Relaxed structures: Au(001) on Al2O3(100) (β-gallia structure)

The metal film is strained to fit the substrate, and the learned potential PET-MAD placed it. DFT then relaxed the substrate's upper half and the film's two nearest planes, with the rest of the film rigid.

The substrate's slab alone (40 Al and 60 O atoms), relaxed in r2SCAN+rVV10:
100
Lattice="2.9048 5.6114 0 -11.6193 5.6114 0 0 0 29.9203" pbc="T T F"
O 0 0.238 5.529
O -2.905 2.686 5.5
O 0 2.686 5.5
O -8.714 5.85 5.529
O -5.81 5.85 5.529
O -2.905 5.85 5.529
O 0 5.85 5.529
O -8.714 8.297 5.5
O -5.81 8.297 5.5
O -2.905 8.297 5.5
Al -1.452 1.467 5.748
Al -10.167 7.078 5.748
Al -7.262 7.078 5.748
Al -4.357 7.078 5.748
Al -1.452 7.078 5.748
Al -8.715 4.261 6.349
Al -5.81 4.261 6.349
Al -2.905 4.261 6.349
Al 0 4.261 6.349
Al -8.715 9.873 6.349
O -7.262 4.24 7.364
O -4.357 4.24 7.364
O -1.453 4.24 7.364
O 1.452 4.24 7.364
O -7.262 9.852 7.364
O -1.453 1.496 7.563
O -10.167 7.108 7.563
O -7.262 7.108 7.563
O -4.357 7.108 7.563
O -1.453 7.108 7.563
Al -2.905 1.459 8.522
Al 0 1.459 8.522
Al -8.715 7.07 8.522
Al -5.81 7.07 8.522
Al -2.905 7.07 8.522
Al -7.262 4.338 9.262
Al -4.357 4.338 9.262
Al -1.452 4.338 9.262
Al 1.452 4.338 9.262
O -8.714 5.516 9.298
O -5.81 5.516 9.298
O -2.905 5.516 9.298
O 0 5.516 9.298
Al -7.262 9.95 9.262
O -8.714 11.127 9.298
O -5.81 2.982 9.437
O -2.905 2.982 9.437
O 0 2.982 9.437
O -8.714 8.594 9.437
O -5.81 8.594 9.437
O -7.262 4.164 11.191
O -4.357 4.164 11.191
O -1.453 4.164 11.191
O 1.452 4.164 11.191
O -7.262 9.776 11.191
O -1.453 1.654 11.305
O -10.167 7.266 11.305
O -7.263 7.266 11.305
O -4.358 7.266 11.305
O -1.453 7.266 11.305
Al -5.81 2.824 11.384
Al -2.905 2.824 11.384
Al -0.001 2.824 11.384
Al -8.715 8.435 11.384
Al -5.81 8.435 11.384
Al -10.166 5.706 12.082
Al -7.262 5.706 12.082
Al -4.357 5.706 12.082
Al -1.452 5.706 12.082
Al 1.453 5.706 12.082
O 0 0.058 13.048
O -8.714 5.669 13.048
O -5.809 5.669 13.048
O -2.904 5.669 13.048
O 0 5.669 13.048
O -5.81 2.916 13.268
O -2.905 2.916 13.268
O -0.001 2.916 13.268
O -8.715 8.527 13.268
O -5.81 8.527 13.268
Al -4.358 2.897 14.28
Al -1.453 2.897 14.28
Al 1.452 2.897 14.28
Al -7.263 8.509 14.28
Al -4.358 8.509 14.28
Al 0 0.082 14.865
Al -8.715 5.693 14.865
Al -5.81 5.693 14.865
Al -2.905 5.693 14.865
Al 0 5.693 14.865
O -1.453 1.308 15.093
O -7.262 4.475 15.118
O -4.357 4.475 15.118
O -1.452 4.475 15.118
O 1.452 4.475 15.118
O -10.167 6.919 15.093
O -7.262 6.919 15.093
O -4.357 6.919 15.093
O -1.453 6.919 15.093
O -7.262 10.086 15.118

The strained film alone (40 Au atoms), relaxed in r2SCAN+rVV10:
40
Lattice="2.9048 5.6114 0 -11.6193 5.6114 0 0 0 29.9203" pbc="T T F"
Au -0.281 0.938 17.355
Au -2.024 3.183 17.355
Au -6.091 3.744 17.355
Au 0.3 4.866 17.355
Au -3.767 5.427 17.355
Au -7.833 5.988 17.355
Au -1.443 7.111 17.355
Au -5.51 7.672 17.355
Au -9.576 8.233 17.355
Au -7.253 9.916 17.355
Au -2.314 1.221 19.436
Au 0.01 2.904 19.436
Au -4.057 3.465 19.436
Au -8.124 4.026 19.436
Au 2.334 4.587 19.436
Au -1.733 5.149 19.436
Au -5.8 5.71 19.436
Au -9.867 6.271 19.436
Au -3.476 7.393 19.436
Au -7.543 7.954 19.436
Au -0.276 0.946 21.518
Au -2.019 3.191 21.518
Au -6.086 3.752 21.518
Au 0.305 4.874 21.518
Au -3.762 5.435 21.518
Au -7.829 5.996 21.518
Au -1.438 7.118 21.518
Au -5.505 7.68 21.518
Au -9.572 8.241 21.518
Au -7.248 9.924 21.518
Au -2.31 1.227 23.569
Au 0.014 2.91 23.569
Au -4.053 3.471 23.569
Au -8.119 4.032 23.569
Au 2.338 4.593 23.569
Au -1.729 5.155 23.569
Au -5.795 5.716 23.569
Au -9.862 6.277 23.569
Au -3.472 7.399 23.569
Au -7.538 7.96 23.569
